Relaxed structures: P-6m2 MoP(10-11) on I4/mcm TlSe(211)

5 cells of MoP(10-11) on 1 of TlSe(211), with [1-10-1] along [1-1-1]; the film is strained by +4.7% and −0.7% in the plane and −0.8% along its normal. The learned potential PET-MAD placed the film on the substrate, for up to three pairs of terminations. DFT then relaxed up to 6 Å on each side of the interface, with the rest of the substrate held and the rest of the film rigid, and the same atoms of each slab alone.

The interface (30 Mo, 30 P, 28 Se and 28 Tl atoms), relaxed in r2SCAN+rVV10:
116
Lattice="6.6879 0 0 -1.1316 10.6278 0 0 0 48" pbc="T T F"
Tl 5.566 10.328 7.208
Se 3.209 4.632 7.381
Tl 5.74 5.284 7.788
Se 0.251 7.496 7.824
Se 3.068 0.027 7.858
Se -0.044 2.86 8.488
Tl 3.986 2.419 8.618
Tl 3.303 7.878 8.765
Tl 1.727 5.234 10.328
Tl 2.206 0.005 10.424
Se 5.099 10.248 10.564
Se 4.986 5.724 11.027
Se 3.159 2.351 11.224
Se 1.89 8.426 11.722
Tl -0.205 2.763 11.936
Tl -0.771 8.076 11.936
Tl 4.63 0.234 13.537
Tl 4.064 5.548 13.537
Se 1.4 5.193 13.762
Se 1.286 0.662 14.212
Se 4.991 7.906 14.464
Se 4.877 3.375 14.914
Tl 2.212 3.02 15.139
Tl 1.647 8.334 15.139
Tl 0.36 0.492 16.74
Tl -0.206 5.806 16.74
Se 4.384 0.137 16.965
Se 3.138 6.233 17.415
Se 1.286 2.85 17.667
Se 0.041 8.947 18.117
Tl 4.63 3.277 18.342
Tl 4.064 8.591 18.342
Tl 2.778 0.749 19.943
Tl 2.212 6.063 19.943
Se -0.452 5.708 20.168
Se 6.122 1.177 20.618
Se 3.138 8.421 20.869
Se 3.025 3.89 21.32
Tl 0.36 3.535 21.544
Tl -0.206 8.849 21.544
Tl 5.141 0.914 23.118
Tl 4.537 6.519 23.095
Se 2.518 0.747 23.171
Se 1.448 6.689 23.881
Se 6.064 3.351 24.086
Tl 2.439 3.871 24.335
Se 5.064 9.494 24.494
Tl 2.088 9.192 25.142
Tl 1.036 1.075 25.959
Tl 0.023 6.398 26.354
Tl 4.342 3.748 26.875
Tl 4.29 8.663 27.648
Se 4.629 1.052 28.128
Se 0.394 3.364 28.174
Se 2.65 5.787 28.205
Se 0.825 9.558 28.224
Mo 5.968 2.092 30.062
Mo 1.706 4.287 30.088
Mo 2.316 10.588 30.092
P -0.121 6.062 30.246
Mo 4.134 6.407 30.195
Mo -0.19 8.473 30.204
P 1.758 1.785 30.327
P 4.228 3.921 30.326
P 2.399 8.181 30.431
P 4.835 10.269 30.383
Mo 3.38 2.406 32.134
Mo 5.861 4.534 32.132
Mo 0.924 0.283 32.154
Mo 1.573 6.634 32.156
Mo 4.043 8.783 32.179
P 5.884 2.11 32.494
P 1.654 4.216 32.497
P 4.073 6.331 32.531
P 2.29 10.607 32.514
P -0.134 8.469 32.552
Mo 5.067 0.603 34.228
Mo 0.836 2.724 34.226
Mo 3.278 4.838 34.237
Mo 5.72 6.967 34.246
Mo 1.484 9.106 34.246
P 0.871 0.295 34.567
P 3.324 2.413 34.559
P 5.776 4.531 34.556
P 1.531 6.662 34.567
P 3.98 8.793 34.578
Mo 2.507 0.922 36.305
Mo 4.956 3.048 36.305
Mo 0.717 5.173 36.305
Mo 3.166 7.299 36.305
Mo 5.615 9.424 36.305
P 5.019 0.615 36.661
P 0.78 2.741 36.661
P 3.229 4.867 36.661
P 5.678 6.992 36.661
P 1.439 9.118 36.661
Mo -0.027 1.23 38.377
Mo 2.421 3.355 38.377
Mo 4.87 5.481 38.377
Mo 0.631 7.606 38.377
Mo 3.08 9.732 38.377
P 2.51 0.902 38.729
P 4.959 3.027 38.729
P 0.72 5.153 38.729
P 3.169 7.279 38.729
P 5.618 9.404 38.729
Mo 4.179 1.492 40.347
Mo -0.06 3.617 40.347
Mo 2.389 5.743 40.347
Mo 4.838 7.868 40.347
Mo 0.599 9.994 40.347
P -0.059 1.191 40.839
P 2.39 3.317 40.839
P 4.839 5.442 40.839
P 0.6 7.568 40.839
P 3.049 9.694 40.839

The slab of I4/mcm TlSe(211) alone (28 Se and 28 Tl atoms), relaxed in r2SCAN+rVV10:
56
Lattice="6.6879 0 0 -1.1316 10.6278 0 0 0 34.56" pbc="T T F"
Tl 5.566 10.328 6.946
Se 3.209 4.632 7.12
Tl 5.74 5.284 7.527
Se 3.068 0.027 7.596
Se 0.251 7.496 7.562
Se -0.044 2.86 8.226
Tl 3.986 2.419 8.356
Tl 3.303 7.878 8.503
Tl 1.727 5.234 10.067
Tl 2.206 0.005 10.162
Se 5.099 10.248 10.303
Se 4.986 5.724 10.765
Se 3.159 2.351 10.962
Se 1.89 8.426 11.46
Tl -0.205 2.763 11.674
Tl -0.771 8.076 11.674
Tl 4.63 0.234 13.276
Tl 4.064 5.548 13.276
Se 1.4 5.193 13.501
Se 1.286 0.662 13.951
Se 4.991 7.906 14.202
Se 4.877 3.375 14.652
Tl 2.212 3.02 14.877
Tl 1.647 8.334 14.877
Tl 0.36 0.492 16.479
Tl -0.206 5.806 16.479
Se 4.384 0.137 16.703
Se 3.138 6.233 17.154
Se 1.286 2.85 17.405
Se 0.041 8.947 17.855
Tl 4.63 3.277 18.08
Tl 4.064 8.591 18.08
Tl 2.778 0.749 19.681
Tl 2.212 6.063 19.681
Se -0.452 5.708 19.906
Se 6.122 1.177 20.356
Se 3.138 8.421 20.608
Se 3.025 3.89 21.058
Tl 0.36 3.535 21.283
Tl -0.206 8.849 21.283
Tl 5.216 1.006 22.913
Tl 4.655 6.326 22.947
Se 2.542 0.659 23.096
Se 1.278 6.731 23.59
Se 6.144 3.356 23.817
Se 4.89 9.448 24.275
Tl 2.216 9.085 24.409
Tl 2.712 3.855 24.474
Tl 1.164 1.222 26.07
Tl 0.46 6.642 26.201
Se 4.478 6.223 26.348
Se 4.198 1.568 26.958
Tl 5.38 3.793 27.003
Se 1.365 9.036 26.975
Se 1.22 4.419 27.449
Tl 4.459 9.406 27.561

The strained slab of P-6m2 MoP(10-11) alone (30 Mo and 30 P atoms), relaxed in r2SCAN+rVV10:
60
Lattice="6.6879 0 0 -1.1316 10.6278 0 0 0 24" pbc="T T F"
Mo 3.494 0.012 6.703
P 1.74 1.806 6.673
Mo 5.943 2.138 6.703
P 4.189 3.932 6.673
Mo 1.704 4.263 6.703
P -0.05 6.057 6.673
Mo 4.153 6.389 6.703
P 2.399 8.183 6.673
Mo -0.086 8.515 6.703
P 4.848 10.308 6.673
Mo 0.979 0.272 8.595
Mo 3.427 2.397 8.595
Mo 5.876 4.523 8.595
Mo 1.637 6.648 8.595
Mo 4.086 8.774 8.595
P 5.923 2.081 8.977
P 1.683 4.207 8.977
P 4.132 6.332 8.977
P -0.107 8.458 8.977
P 2.342 10.583 8.977
Mo 5.119 0.581 10.692
Mo 0.879 2.706 10.692
Mo 3.328 4.832 10.692
Mo 5.777 6.957 10.692
Mo 1.538 9.083 10.692
P 0.932 0.269 11.011
P 3.38 2.394 11.011
P 5.829 4.52 11.011
P 1.59 6.645 11.011
P 4.039 8.771 11.011
Mo 2.569 0.899 12.757
Mo 5.018 3.024 12.757
Mo 0.779 5.15 12.757
Mo 3.228 7.275 12.757
Mo 5.677 9.401 12.757
P 5.081 0.592 13.112
P 0.842 2.718 13.112
P 3.291 4.843 13.112
P 5.74 6.969 13.112
P 1.501 9.094 13.112
Mo 0.035 1.207 14.829
Mo 2.484 3.332 14.829
Mo 4.932 5.458 14.829
Mo 0.693 7.583 14.829
Mo 3.142 9.709 14.829
P 2.572 0.879 15.18
P 5.021 3.004 15.18
P 0.782 5.13 15.18
P 3.231 7.255 15.18
P 5.68 9.381 15.18
Mo 4.241 1.468 16.799
Mo 0.002 3.594 16.799
Mo 2.451 5.719 16.799
Mo 4.9 7.845 16.799
Mo 0.661 9.97 16.799
P 0.003 1.168 17.29
P 2.452 3.294 17.29
P 4.901 5.419 17.29
P 0.662 7.545 17.29
P 3.111 9.67 17.29
